Relaxed structures from a DFT study of a Si vacancy near the interface of Si3N4 on Si(001)

They can include metastable forms and reference structures, such as a clean host or a free molecule. Learned potentials proposed many of the starting structures, and made any amorphous part.

A periodic cell (H18N72Si162, charge -1, net moment 1 μB), relaxed in r2SCAN:
252
Lattice="11.5491 0 0 0 11.5491 0 0.5542 0.4135 28.1478" pbc="T T T"
N 6.849 3.553 0.026
N 11.399 5.039 0.1
Si 6.576 8.975 0.062
N 6.594 10.663 0.149
H 0.138 5.991 0.293
N 4.015 3.89 0.503
N 4.19 0.241 0.582
Si 9.81 0.509 0.933
Si 9.913 4.612 1
Si 9.721 8.517 0.983
Si 2.451 3.363 1.227
Si 5.629 3.791 1.229
Si 2.81 7.71 1.313
Si 2.58 11.55 1.263
Si 5.666 11.433 1.434
Si 5.205 7.84 1.533
Si 2.102 5.64 2.325
Si 9.74 6.464 2.356
Si 10.08 2.614 2.464
Si 5.863 5.812 2.502
Si 9.665 10.229 2.525
Si 6.003 1.921 2.593
Si 2.182 9.627 2.552
Si 2.066 1.694 2.824
Si 5.721 9.675 2.929
Si 0.135 6.04 3.655
Si 8.033 2.204 3.753
Si 7.847 6.064 3.76
Si 0.145 9.893 3.772
Si 3.935 5.752 3.872
Si 4.082 1.88 3.98
Si 7.829 9.865 3.954
Si 3.841 9.714 4.215
Si 11.423 3.899 4.72
Si 0.34 0.319 5.063
Si 7.821 4.1 5.129
Si 0.151 7.908 5.115
Si 7.943 0.288 5.223
Si 3.951 3.866 5.238
Si 7.837 7.895 5.232
Si 3.934 7.675 5.303
Si 4.038 0.108 5.478
Si 1.853 3.881 6.317
Si 9.769 4.042 6.434
Si 9.935 0.199 6.492
Si 5.907 4.017 6.538
Si 9.8 7.859 6.53
Si 1.995 7.793 6.584
Si 5.911 7.825 6.586
Si 2.042 0.128 6.668
Si 6.044 0.175 6.663
Si 1.959 5.802 7.812
Si 1.998 2.116 7.902
Si 9.799 2.139 7.852
Si 5.915 5.91 7.936
Si 9.787 5.927 7.879
Si 9.819 9.794 7.892
Si 5.95 2.133 7.956
Si 2.07 9.707 7.959
Si 5.968 9.745 7.956
Si 3.963 2.14 9.242
Si 3.922 5.9 9.203
Si 7.901 2.133 9.271
Si 11.666 2.134 9.298
Si 7.859 5.919 9.266
Si 11.683 5.896 9.281
Si 4.013 9.743 9.287
Si 7.895 9.732 9.299
Si 11.708 9.727 9.319
Si 3.985 0.171 10.557
Si 7.875 0.172 10.571
Si 11.697 0.163 10.591
Si 3.971 4.046 10.642
Si 3.976 7.796 10.646
Si 7.868 4.045 10.68
Si 11.697 4.037 10.705
Si 7.862 7.8 10.692
Si 11.711 7.789 10.7
Si 2.081 0.193 11.933
Si 5.926 0.211 11.886
Si 9.782 11.66 11.94
Si 5.895 4.068 12.005
Si 5.895 7.796 12.048
Si 2.09 4.064 12.069
Si 9.783 4.054 12.064
Si 2.096 7.814 12.09
Si 9.782 7.762 12.073
Si 9.793 2.046 13.25
Si 5.95 9.847 13.235
Si 2.13 2.091 13.334
Si 5.868 2.113 13.287
Si 9.781 9.741 13.326
Si 2.055 9.841 13.306
Si 5.872 5.896 13.53
Si 2.124 5.918 13.578
Si 9.79 5.903 13.57
Si 7.839 2.014 14.513
Si 11.715 2.016 14.583
Si 7.841 9.727 14.647
Si 4.031 10.008 14.552
Si 11.691 9.768 14.698
Si 4.014 2.184 14.773
Si 7.799 5.836 14.901
Si 11.75 5.917 14.972
Si 4.016 5.918 15.091
Si 7.838 11.71 15.907
Si 4.11 8.213 15.964
Si 11.633 11.717 16.011
Si 4.006 0.272 16.112
Si 7.864 3.735 16.069
Si 11.715 3.785 16.091
Si 7.763 7.861 16.132
Si 11.829 7.971 16.239
Si 3.994 3.8 16.558
H 9.602 9.783 17.132
Si 9.674 0.67 17.277
Si 9.796 3.15 17.279
Si 9.731 8.294 17.308
Si 2.353 8.676 17.397
Si 6.024 11.7 17.384
Si 1.985 11.784 17.395
Si 5.9 8.525 17.456
Si 6.174 3.218 17.644
Si 1.811 3.312 17.73
N 6.067 10.128 18.173
N 2.108 10.246 18.261
N 6.281 1.547 18.459
N 1.629 1.64 18.479
N 2.772 7.439 18.559
N 5.656 7.378 18.741
H 6.379 6.665 18.797
N 9.815 3.996 18.872
N 6.658 4.336 18.947
N 1.348 4.528 18.945
H 11.589 7.19 18.918
H 6.796 10.09 18.896
N 4.028 5.104 19.445
Si 4.183 6.838 19.418
N 11.136 9.892 19.446
Si 9.931 11.158 19.402
Si 1.361 7.34 19.558
Si 9.823 8.717 19.62
Si 8.237 4.069 19.675
Si 11.341 4.249 19.762
Si 1.251 10.153 19.801
Si 0.793 1.371 20.053
N 8.753 10.083 20.131
N 10.678 0.875 20.219
Si 6.428 1.688 20.222
Si 5.381 4.307 20.197
Si 2.482 4.897 20.275
H 10.059 1.657 20.405
N 7.84 2.622 20.617
N 1.641 8.74 20.566
N 5.121 2.71 20.71
N 0.518 2.928 20.663
N 1.756 6.337 20.831
N 1.605 11.541 20.815
H 4.03 10.264 20.889
N 9.308 7.768 20.997
N 8.407 5.052 21.089
H 6.142 8.675 21.064
N 4.167 7.179 21.196
N 10.964 5.071 21.273
N 6.012 0.569 21.515
Si 2.59 7.731 21.548
H 6.533 5.798 21.617
Si 8.367 9.227 21.618
N 5.793 5.11 21.674
Si 9.607 6.157 21.694
N 3.105 4.382 21.825
N 6.64 9.229 21.759
N 4.01 10.405 21.9
Si 8.316 3.592 22
Si 11.267 3.493 22.054
Si 4.909 1.803 22.174
Si 4.3 5.71 22.235
Si 2.671 11.481 22.243
Si 5.723 10.586 22.316
N 3.192 1.583 22.375
N 9.802 2.78 22.386
H 11.613 8.774 22.514
H 11.051 11.566 22.816
Si 2.523 3.114 22.852
N 11.324 7.973 23.065
N 2.429 8.085 23.135
N 0.837 3.051 23.229
N 8.988 9.553 23.246
N 9.297 6.427 23.428
N 8.011 3.818 23.712
N 5.468 2.04 23.831
Si 9.835 8.094 23.849
N 2.116 10.845 23.817
N 10.917 11.531 23.826
N 8.247 0.954 23.864
Si 9.126 2.425 23.913
N 4.234 5.95 23.94
Si 1.121 7.439 23.958
N 6.08 10.839 24.023
N 1.372 5.796 24.119
Si 9.254 11.097 24.201
H 4.457 7.932 24.266
Si 2.689 9.257 24.336
N 3.102 3.534 24.387
Si 6.623 0.896 24.476
Si 8.398 5.336 24.494
H 0.615 5.287 24.57
N 4.325 8.837 24.708
Si 2.839 5.205 24.775
Si 0.822 11.55 24.794
Si 12.003 2.752 24.858
N 7.047 6.306 24.904
N 10.293 2.522 25.086
Si 4.486 2.799 25.084
Si 5.502 5.641 25.056
N 1.419 8.453 25.344
Si 5.588 9.779 25.306
N 1.323 1.495 25.536
N 10.113 8.417 25.567
N 5.248 4.138 25.818
N 11.964 4.088 25.922
N 8.847 10.868 25.883
N 9.125 4.894 26.022
N 6.637 1.038 26.222
N 11.906 10.738 26.172
N 3.956 1.728 26.318
Si 10.321 3.737 26.268
N 7.002 8.852 26.279
Si 11.68 9.06 26.287
Si 8.834 9.248 26.368
N 2.825 5.332 26.513
Si 6.778 7.089 26.465
N 4.793 10.597 26.539
N 5.208 6.508 26.609
Si 5.082 0.652 27.023
Si 2.337 1.71 26.951
H 4.076 10.069 27.02
Si 8.074 0.425 27.097
Si 4.444 5.044 27.117
Si 1.431 4.565 27.196
H 10.255 3.267 27.648
Si 8.587 5.098 27.697
N 7.813 6.606 27.697
N 2.064 3.159 27.95
Si 12.044 11.097 27.86
N 9.129 1.32 28.004
H 2.997 8.318 28.027
N 11.62 9.267 28.048
N 2.093 11.87 27.989
H 7.748 3.003 28.136
H 8.412 7.332 28.079
N 8.854 9.026 28.071

A periodic cell (H18N72Si162, charge -1, net moment 1 μB), relaxed in r2SCAN:
252
Lattice="11.5491 0 0 0 11.5491 0 0.5542 0.4135 28.1478" pbc="T T T"
N 8.578 0.959 0.115
N 11.304 4.929 0.065
Si 6.613 8.97 0.113
N 6.636 10.668 0.206
N 3.95 3.885 0.496
H 0.109 5.78 0.486
N 4.181 0.206 0.588
Si 9.784 4.458 0.882
Si 9.941 0.129 0.971
Si 9.781 8.335 0.98
Si 2.395 3.325 1.231
Si 5.559 3.784 1.206
Si 2.803 7.681 1.337
Si 2.567 11.549 1.287
Si 9.173 2.148 1.52
Si 5.206 7.816 1.541
Si 5.638 11.42 1.476
Si 2.091 5.608 2.358
Si 9.767 6.238 2.375
Si 5.875 5.786 2.502
Si 5.854 1.928 2.617
Si 2.187 9.61 2.567
Si 9.719 9.979 2.587
Si 1.933 1.674 2.82
Si 5.715 9.643 2.945
Si 7.927 2.108 3.654
Si 0.159 5.92 3.752
Si 7.86 6.001 3.763
Si 0.188 9.859 3.848
Si 3.944 5.722 3.879
Si 3.943 1.891 3.987
Si 7.825 9.792 3.962
Si 3.838 9.697 4.236
Si 0.307 0.376 5.028
Si 0.102 3.825 4.965
Si 7.941 4.026 5.086
Si 0.161 7.85 5.126
Si 7.934 0.241 5.186
Si 7.854 7.833 5.246
Si 3.975 3.865 5.282
Si 3.939 7.652 5.313
Si 4.012 0.111 5.474
Si 9.924 0.209 6.479
Si 1.948 3.987 6.483
Si 5.99 3.979 6.501
Si 9.863 4.058 6.47
Si 6.035 0.164 6.639
Si 2.006 7.786 6.607
Si 5.921 7.796 6.59
Si 9.815 7.837 6.55
Si 2.014 0.174 6.658
Si 2.037 2.135 7.945
Si 9.814 2.143 7.861
Si 2.034 5.86 7.928
Si 5.954 5.877 7.931
Si 9.781 5.92 7.92
Si 2.062 9.735 7.941
Si 5.973 9.735 7.942
Si 9.816 9.797 7.879
Si 5.98 2.118 7.951
Si 4.001 2.134 9.262
Si 7.92 2.129 9.279
Si 11.682 2.132 9.311
Si 3.99 5.922 9.258
Si 7.868 5.933 9.298
Si 11.693 5.909 9.311
Si 7.897 9.734 9.295
Si 11.707 9.734 9.313
Si 4.015 9.751 9.275
Si 4.011 0.165 10.568
Si 7.886 0.169 10.575
Si 11.709 0.163 10.597
Si 4 4.045 10.662
Si 7.878 4.045 10.691
Si 11.708 4.039 10.717
Si 4.014 7.822 10.67
Si 7.859 7.814 10.711
Si 11.713 7.803 10.713
Si 2.097 0.191 11.933
Si 5.945 0.208 11.899
Si 9.794 11.659 11.945
Si 5.915 4.069 12.026
Si 2.105 4.064 12.074
Si 9.793 4.055 12.074
Si 2.111 7.822 12.09
Si 5.911 7.824 12.082
Si 9.786 7.774 12.083
Si 9.801 2.045 13.254
Si 2.141 2.089 13.335
Si 5.881 2.112 13.298
Si 9.79 9.748 13.338
Si 2.068 9.844 13.312
Si 5.97 9.863 13.266
Si 5.882 5.905 13.54
Si 2.134 5.924 13.577
Si 9.797 5.909 13.574
Si 7.85 2.01 14.522
Si 11.725 2.016 14.582
Si 4.039 10.017 14.562
Si 7.858 9.736 14.669
Si 11.703 9.773 14.703
Si 4.022 2.183 14.776
Si 7.808 5.843 14.909
Si 11.759 5.924 14.972
Si 4.023 5.924 15.093
Si 7.849 11.715 15.927
Si 4.117 8.218 15.967
Si 11.643 11.722 16.016
Si 4.011 0.276 16.12
Si 7.867 3.737 16.07
Si 11.721 3.789 16.084
Si 7.77 7.865 16.143
Si 11.835 7.977 16.244
Si 3.996 3.803 16.553
H 9.608 9.792 17.145
Si 9.686 0.682 17.285
Si 9.803 3.157 17.273
Si 9.736 8.303 17.316
Si 2.359 8.681 17.396
Si 6.025 11.701 17.39
Si 1.993 11.79 17.397
Si 5.905 8.529 17.461
Si 6.169 3.221 17.639
Si 1.814 3.317 17.724
N 6.067 10.131 18.186
N 2.113 10.25 18.265
N 1.634 1.646 18.483
N 6.272 1.552 18.464
N 2.778 7.441 18.558
N 5.663 7.376 18.743
H 6.379 6.654 18.783
N 9.819 4.011 18.864
N 6.653 4.345 18.941
N 1.349 4.537 18.938
H 11.589 7.191 18.916
H 6.804 10.093 18.901
N 4.028 5.104 19.447
Si 4.189 6.837 19.413
Si 9.937 11.175 19.41
Si 1.363 7.341 19.548
N 11.137 9.905 19.457
Si 9.822 8.736 19.626
Si 8.238 4.084 19.651
Si 11.342 4.263 19.753
Si 1.255 10.158 19.799
Si 0.8 1.378 20.053
N 8.756 10.105 20.147
N 10.687 0.883 20.238
Si 6.429 1.696 20.221
Si 5.383 4.312 20.196
Si 2.481 4.896 20.269
H 10.069 1.669 20.407
N 7.842 2.634 20.596
N 1.642 8.741 20.561
N 5.126 2.718 20.722
N 0.519 2.941 20.655
N 1.759 6.339 20.825
N 1.613 11.546 20.818
H 4.055 10.267 20.896
N 9.309 7.793 21.009
N 8.404 5.071 21.066
H 6.146 8.689 21.093
N 4.174 7.176 21.192
N 10.961 5.081 21.271
N 6.027 0.584 21.532
Si 2.597 7.731 21.531
H 6.511 5.823 21.61
Si 8.371 9.253 21.633
N 5.792 5.113 21.678
Si 9.602 6.172 21.68
N 3.097 4.375 21.822
N 6.647 9.245 21.784
N 4.025 10.412 21.908
Si 11.263 3.496 22.042
Si 8.308 3.608 21.969
Si 4.919 1.812 22.186
Si 4.29 5.705 22.231
Si 2.679 11.479 22.241
Si 5.733 10.605 22.334
N 3.202 1.579 22.385
N 9.79 2.794 22.369
H 11.604 8.767 22.491
Si 2.515 3.105 22.845
H 11.039 11.559 22.836
N 11.317 7.982 23.066
N 2.436 8.078 23.118
N 0.827 3.021 23.214
N 8.98 9.578 23.279
N 9.276 6.446 23.412
N 7.984 3.827 23.675
Si 9.825 8.109 23.848
N 2.121 10.828 23.814
N 10.917 11.533 23.848
N 8.242 0.963 23.889
N 5.468 2.051 23.854
Si 9.107 2.441 23.886
N 4.205 5.939 23.937
Si 1.124 7.424 23.925
N 6.086 10.864 24.049
N 1.359 5.779 24.073
H 4.486 7.943 24.243
Si 9.26 11.122 24.246
Si 2.699 9.237 24.327
N 3.076 3.522 24.39
Si 8.35 5.357 24.44
Si 6.624 0.917 24.507
H 0.59 5.271 24.5
N 4.343 8.84 24.697
Si 11.989 2.719 24.84
Si 2.811 5.195 24.767
Si 0.832 11.518 24.794
N 7.004 6.324 24.873
N 10.271 2.517 25.062
Si 4.461 2.799 25.091
Si 5.469 5.646 25.056
N 1.44 8.4 25.326
Si 5.602 9.783 25.311
N 1.299 1.466 25.541
N 10.104 8.43 25.566
N 5.216 4.144 25.825
N 11.951 4.082 25.875
N 9.07 4.893 25.957
N 8.897 10.938 25.977
Si 10.301 3.777 26.191
N 11.944 10.664 26.158
N 6.651 1.084 26.277
N 3.945 1.71 26.317
N 7.024 8.881 26.268
Si 11.698 8.986 26.267
Si 6.755 7.121 26.438
Si 8.851 9.281 26.396
N 2.787 5.33 26.508
N 4.814 10.593 26.548
N 5.189 6.52 26.602
Si 2.321 1.676 26.95
Si 5.068 0.648 27.042
Si 4.405 5.063 27.121
H 4.136 10.05 27.067
Si 8.07 0.477 27.19
Si 1.403 4.524 27.173
H 7.052 3.226 27.429
H 10.246 3.261 27.551
Si 8.492 5.098 27.61
N 7.808 6.64 27.649
Si 0.574 10.955 27.834
N 2.038 3.12 27.92
N 7.233 4.02 28.034
H 8.45 7.342 28.001
H 3.005 8.296 28.047
N 11.665 9.152 28.026
N 2.1 11.824 27.983
N 8.891 9.015 28.094

A periodic cell (H18N72Si162, charge -1, net moment 1 μB), relaxed in r2SCAN:
252
Lattice="11.5491 0 0 0 11.5491 0 0.5542 0.4135 28.1478" pbc="T T T"
H 7.29 2.577 0.008
N 6.913 3.53 0.018
N 11.395 5.086 0.074
Si 6.532 8.939 0.057
N 6.526 10.628 0.131
H 0.182 6.018 0.282
N 4.125 0.201 0.636
N 4.101 4.178 0.587
Si 9.755 0.513 0.767
Si 9.859 4.68 0.891
Si 9.697 8.486 0.976
Si 5.642 3.839 1.167
Si 2.834 7.495 1.333
Si 2.539 11.383 1.292
Si 5.645 11.412 1.442
Si 5.231 7.768 1.561
Si 1.098 3.042 1.697
Si 10.161 2.579 2.011
Si 2.121 5.415 2.38
Si 9.78 6.431 2.39
Si 6.051 1.946 2.524
Si 5.953 5.771 2.542
Si 2.21 9.439 2.543
Si 9.688 10.249 2.472
Si 5.748 9.645 2.922
Si 2.006 1.396 3.075
Si 8.184 2.222 3.655
Si 0.221 6.064 3.69
Si 0.178 9.824 3.727
Si 7.911 6.086 3.805
Si 3.997 5.692 3.879
Si 7.876 9.871 3.933
Si 4.141 1.877 3.991
Si 3.876 9.671 4.215
Si 0.599 0.272 4.919
Si 7.983 4.092 5.104
Si 0.18 4.188 5.147
Si 8.058 0.324 5.155
Si 0.202 7.911 5.152
Si 4.082 3.855 5.285
Si 3.992 7.636 5.305
Si 7.912 7.924 5.251
Si 4.164 0.083 5.465
Si 10.079 0.292 6.389
Si 2.093 3.994 6.532
Si 6.064 4.005 6.533
Si 9.856 4.093 6.53
Si 6.176 0.187 6.641
Si 2.072 7.817 6.604
Si 5.978 7.83 6.585
Si 9.864 7.894 6.56
Si 2.183 0.155 6.668
Si 9.948 9.868 7.847
Si 9.903 2.155 7.866
Si 2.097 5.901 7.942
Si 6.015 5.916 7.934
Si 9.85 5.984 7.945
Si 6.061 9.761 7.942
Si 2.102 2.12 7.956
Si 6.049 2.131 7.957
Si 2.156 9.738 7.964
Si 0.203 2.143 9.327
Si 4.07 2.145 9.268
Si 7.989 2.136 9.278
Si 0.209 5.928 9.327
Si 4.058 5.948 9.266
Si 7.924 5.953 9.306
Si 0.244 9.757 9.325
Si 4.107 9.774 9.287
Si 7.999 9.777 9.268
Si 0.217 0.175 10.615
Si 4.066 0.183 10.579
Si 7.945 0.185 10.582
Si 0.216 4.053 10.726
Si 4.05 4.062 10.659
Si 7.938 4.057 10.688
Si 0.228 7.824 10.723
Si 4.076 7.844 10.677
Si 7.941 7.849 10.697
Si 2.151 0.205 11.946
Si 5.998 0.223 11.905
Si 5.966 4.077 12.02
Si 9.843 11.668 11.955
Si 2.16 4.076 12.08
Si 9.843 4.064 12.078
Si 2.171 7.837 12.098
Si 5.98 7.843 12.072
Si 9.845 7.784 12.09
Si 2.181 2.103 13.344
Si 5.917 2.125 13.301
Si 9.839 2.054 13.26
Si 9.827 9.755 13.347
Si 2.111 9.855 13.319
Si 6.009 9.874 13.267
Si 5.931 5.917 13.531
Si 2.179 5.933 13.581
Si 9.839 5.915 13.578
Si 7.883 2.017 14.523
Si 11.759 2.024 14.586
Si 4.077 10.02 14.568
Si 7.889 9.736 14.673
Si 11.74 9.779 14.703
Si 4.056 2.189 14.783
Si 7.844 5.842 14.91
Si 11.798 5.925 14.973
Si 4.064 5.929 15.093
Si 7.865 11.719 15.922
Si 4.139 8.219 15.974
Si 11.664 11.725 16.013
Si 4.03 0.278 16.124
Si 7.878 3.737 16.076
Si 11.735 3.792 16.091
Si 7.786 7.861 16.144
Si 11.861 7.978 16.237
Si 4.01 3.805 16.563
H 9.633 9.788 17.113
Si 9.702 0.679 17.275
Si 9.81 3.154 17.277
Si 9.758 8.3 17.298
Si 2.372 8.677 17.399
Si 6.04 11.699 17.39
Si 2.004 11.787 17.404
Si 5.919 8.522 17.473
Si 6.172 3.215 17.646
Si 1.814 3.309 17.735
N 6.09 10.129 18.18
N 2.119 10.245 18.261
N 6.273 1.547 18.462
N 1.634 1.64 18.485
N 2.778 7.431 18.553
H 6.39 6.673 18.835
N 5.659 7.376 18.756
N 9.812 3.992 18.868
N 6.645 4.335 18.944
N 1.339 4.519 18.945
H 11.592 7.18 18.892
H 6.821 10.096 18.902
N 4.017 5.096 19.446
Si 4.181 6.83 19.426
N 11.133 9.892 19.435
Si 9.931 11.159 19.395
Si 1.358 7.329 19.542
Si 9.82 8.718 19.605
Si 8.227 4.061 19.66
Si 11.332 4.244 19.769
Si 1.246 10.147 19.793
Si 0.786 1.367 20.057
N 8.746 10.083 20.108
N 10.671 0.872 20.224
Si 6.407 1.685 20.23
Si 5.37 4.303 20.202
Si 2.469 4.886 20.275
H 10.049 1.65 20.418
N 7.823 2.615 20.601
N 1.632 8.729 20.551
N 5.103 2.709 20.717
N 0.505 2.923 20.67
N 1.739 6.327 20.82
N 1.591 11.531 20.807
H 4.002 10.258 20.88
N 9.29 7.766 20.968
H 6.117 8.678 21.041
N 8.388 5.048 21.067
N 4.149 7.164 21.2
N 10.944 5.062 21.276
N 5.985 0.57 21.526
Si 2.571 7.719 21.541
H 6.493 5.809 21.634
Si 8.345 9.225 21.593
N 5.769 5.103 21.682
Si 9.583 6.155 21.672
N 6.619 9.235 21.731
N 3.074 4.361 21.823
N 3.983 10.394 21.892
Si 8.292 3.589 21.98
Si 11.24 3.478 22.059
Si 4.875 1.802 22.184
Si 4.263 5.688 22.241
Si 2.645 11.469 22.239
Si 5.694 10.577 22.311
N 3.159 1.571 22.363
N 9.769 2.767 22.373
H 11.589 8.754 22.508
H 11.003 11.576 22.812
Si 2.487 3.095 22.855
N 11.291 7.953 23.055
N 2.389 8.067 23.124
N 0.802 3.019 23.237
N 8.958 9.55 23.22
N 9.242 6.436 23.389
N 7.966 3.813 23.679
Si 9.795 8.086 23.826
N 2.073 10.833 23.807
N 10.869 11.53 23.822
N 8.193 0.953 23.873
N 5.399 2.028 23.857
Si 9.079 2.421 23.899
N 4.165 5.919 23.937
Si 1.088 7.407 23.946
N 6.034 10.827 24.018
N 1.331 5.767 24.131
Si 9.204 11.089 24.189
H 4.41 7.915 24.301
Si 2.641 9.241 24.324
N 3.052 3.501 24.395
Si 8.333 5.348 24.442
Si 6.559 0.888 24.476
H 0.571 5.275 24.598
N 4.276 8.84 24.698
Si 2.793 5.164 24.798
Si 0.778 11.535 24.786
Si 11.967 2.732 24.872
N 6.978 6.305 24.853
Si 5.438 5.624 25.049
N 10.25 2.527 25.064
Si 4.43 2.799 25.133
N 1.384 8.416 25.332
Si 5.526 9.788 25.31
N 10.064 8.397 25.549
N 1.262 1.465 25.574
N 5.214 4.135 25.838
N 11.927 4.071 25.937
N 9.092 4.935 25.944
N 8.782 10.839 25.861
N 11.874 10.689 26.145
N 6.537 1.01 26.219
Si 10.263 3.76 26.222
N 6.944 8.859 26.275
Si 11.637 9.016 26.261
N 3.862 1.768 26.409
Si 6.694 7.097 26.409
Si 8.786 9.224 26.358
N 2.798 5.232 26.541
N 5.118 6.549 26.527
N 4.698 10.607 26.53
Si 2.231 1.679 27.033
H 3.973 10.066 26.985
Si 4.99 0.651 27.055
Si 7.974 11.936 27.052
Si 1.4 4.528 27.224
Si 4.435 5.075 27.183
H 10.12 3.302 27.598
Si 8.554 5.125 27.614
N 7.725 6.599 27.635
Si 11.978 11.041 27.827
N 9.025 1.312 27.911
N 11.581 9.226 28.023
N 2.03 11.801 28.039
N 1.787 3.063 28.078
H 8.307 7.316 28.055
H 3.005 8.143 28.056
N 8.819 8.999 28.069
